Relaxed structures from a DFT study of gaseous SiCl3(OiPr); name: trichloro(isopropoxy)silane

They can include metastable forms and fragments. An ion may have rearranged or come apart. Learned potentials proposed many of the starting structures.

The cation of SiCl3(OiPr) (3 C, 3 Cl, 7 H, 1 O and 1 Si atoms, charge +1, doublet), relaxed in ωB97X-D3(BJ):
15
pbc="F F F"
Si 0.491 2.091 -0.892
Cl 0.128 1.831 -2.829
Cl -0.27 3.744 -0.109
Cl 2.41 1.788 -0.416
C 0.352 -1.357 -0.726
C 0.001 -0.259 0.525
C -1.044 -0.866 1.425
O -0.419 0.826 -0.137
H 1.142 -0.914 -1.342
H 0.687 -2.238 -0.162
H -0.591 -1.507 -1.265
H 1.021 -0.138 0.942
H -0.68 -1.807 1.856
H -1.988 -1.041 0.886
H -1.24 -0.152 2.243

The anion of SiCl3(OiPr) (3 C, 3 Cl, 7 H, 1 O and 1 Si atoms, charge -1, doublet), relaxed in ωB97X-D3(BJ):
15
pbc="F F F"
Si 0.188 2.172 -0.902
Cl -0.437 2.302 -3.05
Cl 0.293 2.799 1.307
Cl 2.28 1.837 -1.171
C 0.533 -1.512 -0.461
C 0.026 -0.284 0.289
C -1.105 -0.609 1.258
O -0.445 0.659 -0.665
H 1.343 -1.224 -1.147
H 0.916 -2.272 0.242
H -0.282 -1.958 -1.056
H 0.862 0.152 0.862
H -0.779 -1.348 2.01
H -1.968 -1.021 0.708
H -1.423 0.307 1.777
